Relaxed surfaces of ZnTiO3 (R-3)

Miller indices refer to the conventional cell with roughly a = 5.1 Å, c = 13.9 Å. A slab's termination, or an adsorbate's site, needn't be the most stable one. Unless it was free, the lattice is the bulk crystal's, which may come from another functional.

A (0001) slab (12 O, 4 Ti and 4 Zn atoms), relaxed in RPBE:
20
Lattice="5.1636 0 0 -2.5818 4.4718 0 0 0 23.3942" pbc="T T F"
Zn 0 0 7.949
O 1.889 0.036 8.206
O 4.188 1.618 8.206
O 1.669 2.818 8.206
Ti 0 2.981 9.023
Ti 2.582 1.491 9.56
O 0.889 1.632 10.423
O -1.613 2.886 10.423
O 0.724 4.426 10.423
Zn 0 0 11.347
Zn 0 2.981 12.047
O 1.613 0.095 12.971
O 4.275 1.35 12.971
O 1.857 3.027 12.971
Ti 2.582 1.491 13.835
Ti 0 0 14.371
O 3.495 0.163 15.188
O 0.976 1.364 15.188
O 3.275 2.945 15.188
Zn 0 2.981 15.445

A (0001) slab with H2O added as an adsorbate (2 H, 37 O, 12 Ti and 12 Zn atoms), relaxed in RPBE with the first 30 atoms held:
63
Lattice="0 8.9437 0 -7.7455 4.4718 0 0 0 23.3942" pbc="T T F"
Zn 0 0 6.699
Zn -2.582 4.472 6.699
Zn -5.164 8.944 6.699
O -0.976 1.618 6.956
O -3.495 2.818 6.956
O -5.857 4.508 6.956
O -0.693 4.508 6.956
O -3.558 6.089 6.956
O -6.076 7.29 6.956
O -0.913 7.29 6.956
O -3.275 8.98 6.956
O -6.14 10.561 6.956
Ti -5.164 2.981 7.773
Ti 0 2.981 7.773
Ti -2.582 7.453 7.773
Ti -2.582 1.491 8.31
Ti -5.164 5.962 8.31
Ti 0 5.962 8.31
O -1.613 2.886 9.173
O -4.439 4.426 9.173
O -6.857 6.103 9.173
O -1.693 6.103 9.173
O -4.195 7.358 9.173
O -7.021 8.898 9.173
O -1.857 8.898 9.173
O -4.275 10.575 9.173
O -6.777 11.83 9.173
Zn 0 0 10.097
Zn -2.582 4.472 10.097
Zn -5.164 8.944 10.097
Zn 0 2.981 10.793
Zn -2.582 7.455 10.787
Zn -5.164 11.922 10.818
O -0.889 1.354 11.731
O -3.297 3.025 11.713
O -6.142 4.575 11.713
O -0.969 4.565 11.722
O -3.472 5.824 11.717
O -5.894 7.492 11.733
O -0.727 7.498 11.718
O -3.55 9.034 11.73
O -6.054 10.279 11.712
Ti -2.585 1.494 12.59
Ti -5.158 5.952 12.583
Ti -7.739 10.435 12.584
Ti -2.585 4.468 13.113
Ti -5.164 8.948 13.122
Ti -7.739 13.403 13.111
O -1.894 2.943 13.943
O -4.254 4.627 13.915
O -1.609 5.832 13.938
O -4.479 7.413 13.95
O -6.834 9.106 13.942
O -1.661 9.104 13.944
O -4.196 10.313 13.935
O -7.043 11.881 13.916
O -6.765 5.813 13.974
Zn -7.744 7.443 14.146
Zn -2.585 7.454 14.15
Zn -5.154 11.906 14.415
H -5.299 4.692 16.203
H -6.47 3.75 16.526
O -5.499 3.769 16.454

A (0001) slab with NH3 added as an adsorbate (3 H, 1 N, 36 O, 12 Ti and 12 Zn atoms), relaxed in RPBE with the first 30 atoms held:
64
Lattice="0 8.9437 0 -7.7455 4.4718 0 0 0 23.3942" pbc="T T F"
Zn 0 0 6.699
Zn -2.582 4.472 6.699
Zn -5.164 8.944 6.699
O -0.976 1.618 6.956
O -3.495 2.818 6.956
O -5.857 4.508 6.956
O -0.693 4.508 6.956
O -3.558 6.089 6.956
O -6.076 7.29 6.956
O -0.913 7.29 6.956
O -3.275 8.98 6.956
O -6.14 10.561 6.956
Ti -5.164 2.981 7.773
Ti 0 2.981 7.773
Ti -2.582 7.453 7.773
Ti -2.582 1.491 8.31
Ti -5.164 5.962 8.31
Ti 0 5.962 8.31
O -1.613 2.886 9.173
O -4.439 4.426 9.173
O -6.857 6.103 9.173
O -1.693 6.103 9.173
O -4.195 7.358 9.173
O -7.021 8.898 9.173
O -1.857 8.898 9.173
O -4.275 10.575 9.173
O -6.777 11.83 9.173
Zn 0 0 10.097
Zn -2.582 4.472 10.097
Zn -5.164 8.944 10.097
Zn -0.001 2.98 10.784
Zn -2.582 7.452 10.825
Zn -5.164 11.924 10.79
O -0.888 1.353 11.725
O -3.313 3.02 11.731
O -6.126 4.563 11.73
O -0.966 4.562 11.723
O -3.475 5.804 11.71
O -5.894 7.495 11.724
O -0.71 7.503 11.71
O -3.563 9.048 11.71
O -6.054 10.299 11.729
Ti -5.157 5.963 12.588
Ti -0.005 5.966 12.587
Ti -2.585 10.426 12.588
Ti -2.577 4.485 13.116
Ti -5.154 8.93 13.115
Ti -0.015 8.939 13.116
O -1.896 2.948 13.949
O -6.771 5.825 13.949
O -1.612 5.848 13.915
O -4.455 7.413 13.914
O -6.826 9.107 13.947
O -1.677 9.092 13.918
O -4.244 4.643 13.958
O -4.184 10.294 13.958
O -7.063 11.887 13.956
Zn -0.001 2.978 14.116
Zn -5.163 11.923 14.106
Zn -2.58 7.452 14.472
N -2.612 7.428 16.604
H -3.449 6.947 16.938
H -1.795 6.941 16.977
H -2.617 8.377 16.982
